Relaxed structures: Pnma HfSi(001) on Fm-3m Cu(111)

2 cells of HfSi(001) on 9 of Cu(111), with [010] along [10-1]; the film is strained by +0.7% and −4.3% in the plane and +0.8% along its normal. The learned potential PET-MAD placed the film on the substrate, for up to three pairs of terminations. DFT then relaxed up to 6 Å on each side of the interface, with the rest of the substrate held and the rest of the film rigid, and the same atoms of each slab alone.

The interface (54 Cu, 20 Hf and 20 Si atoms), relaxed in r2SCAN+rVV10:
94
Lattice="7.5718 0 0 -3.7859 6.5574 0 0 0 38.4" pbc="T T F"
Cu 1.262 0.724 7.233
Cu 3.786 0.724 7.233
Cu 6.31 0.724 7.233
Cu 0.001 2.909 7.233
Cu 2.524 2.909 7.233
Cu 5.048 2.909 7.233
Cu -1.261 5.095 7.233
Cu 1.262 5.095 7.233
Cu 3.786 5.095 7.233
Cu 0 1.452 9.26
Cu 2.524 1.452 9.26
Cu 5.048 1.452 9.26
Cu -1.262 3.638 9.26
Cu 1.262 3.638 9.26
Cu 3.786 3.638 9.26
Cu -2.524 5.824 9.26
Cu 0 5.824 9.26
Cu 2.524 5.824 9.26
Cu 0.005 0.002 11.293
Cu 2.529 0.002 11.293
Cu 5.053 0.002 11.293
Cu -1.257 2.188 11.293
Cu 1.267 2.188 11.293
Cu 3.791 2.188 11.293
Cu -2.519 4.374 11.293
Cu 0.005 4.374 11.293
Cu 2.529 4.374 11.293
Cu 1.279 0.719 13.338
Cu 6.308 0.721 13.338
Cu 0.007 2.894 13.318
Cu 2.549 2.918 13.339
Cu 5.039 2.917 13.339
Cu -1.263 5.107 13.344
Cu 1.278 5.108 13.343
Cu 3.793 0.723 13.355
Cu 3.793 5.113 13.363
Cu -1.246 3.619 15.32
Cu 1.255 3.623 15.319
Cu 0.004 1.385 15.359
Cu 2.523 1.495 15.394
Cu 5.053 1.491 15.394
Cu 3.791 3.718 15.448
Cu 0.004 5.78 15.416
Cu -2.525 5.843 15.458
Cu 2.532 5.842 15.457
Cu 0.007 2.816 17.243
Cu 2.608 0.118 17.365
Cu 4.976 0.113 17.366
Cu 3.794 2.349 17.415
Cu 2.107 4.349 17.457
Cu -2.088 4.351 17.458
Cu 0.009 0.119 17.724
Cu 1.727 1.984 18.698
Cu 5.861 1.982 18.697
Si -1.969 6.092 19.402
Si 1.986 6.092 19.402
Hf 3.794 4.141 19.515
Hf 0.008 4.269 19.466
Hf 3.796 0.915 20.645
Hf 0.01 0.919 20.772
Si 1.884 2.817 20.811
Si 5.706 2.816 20.81
Hf -1.895 5.249 22.076
Hf 1.905 5.25 22.076
Si 3.792 3.349 22.171
Si 0.006 3.385 22.174
Si 0.006 0.09 23.345
Si 3.792 0.105 23.307
Hf 1.893 1.956 23.419
Hf 5.691 1.956 23.418
Hf 0.005 4.217 24.738
Hf 3.791 4.217 24.738
Si -1.885 6.079 24.797
Si 1.901 6.079 24.797
Hf 0.006 0.939 26.039
Hf 3.791 0.939 26.039
Si 1.9 2.8 25.98
Si 5.686 2.8 25.98
Si 0.007 3.366 27.402
Si 3.793 3.366 27.402
Hf -1.886 5.224 27.368
Hf 1.9 5.224 27.368
Si 0.007 0.071 28.618
Si 3.793 0.071 28.618
Hf 1.9 1.94 28.637
Hf 5.686 1.94 28.637
Hf 0.009 4.184 29.986
Hf 3.795 4.184 29.986
Si -1.884 6.045 30.171
Si 1.902 6.045 30.171
Hf 0.009 1.093 31.155
Hf 3.795 1.093 31.155
Si 1.903 2.857 31.27
Si 5.689 2.857 31.27

The strained slab of Pnma HfSi(001) alone (20 Hf and 20 Si atoms), relaxed in r2SCAN+rVV10:
40
Lattice="7.5718 0 0 -3.7859 6.5574 0 0 0 25.6" pbc="T T F"
Si -1.881 6.154 6.871
Si 1.904 6.154 6.871
Hf 0.01 4.396 7.012
Hf 3.796 4.396 7.012
Si 1.903 2.799 7.99
Si 5.689 2.799 7.99
Hf 0.011 0.901 8.204
Hf 3.797 0.901 8.204
Hf -1.887 5.227 9.543
Hf 1.899 5.227 9.543
Si 0.007 3.366 9.552
Si 3.793 3.366 9.552
Si 0.006 0.101 10.77
Si 3.792 0.101 10.77
Hf 1.898 1.965 10.79
Hf 5.684 1.965 10.79
Hf 0.006 4.22 12.15
Hf 3.792 4.22 12.15
Si -1.884 6.081 12.209
Si 1.902 6.081 12.209
Si 1.901 2.803 13.392
Si 5.687 2.803 13.392
Hf 0.007 0.941 13.451
Hf 3.793 0.941 13.451
Si 0.008 3.368 14.813
Si 3.794 3.368 14.813
Hf -1.885 5.226 14.779
Hf 1.901 5.226 14.779
Si 0.008 0.073 16.029
Si 3.794 0.073 16.029
Hf 1.901 1.942 16.048
Hf 5.687 1.942 16.048
Hf 0.01 4.187 17.398
Hf 3.796 4.187 17.398
Si -1.883 6.047 17.582
Si 1.903 6.047 17.582
Hf 0.01 1.095 18.566
Hf 3.796 1.095 18.566
Si 1.904 2.859 18.681
Si 5.69 2.859 18.681
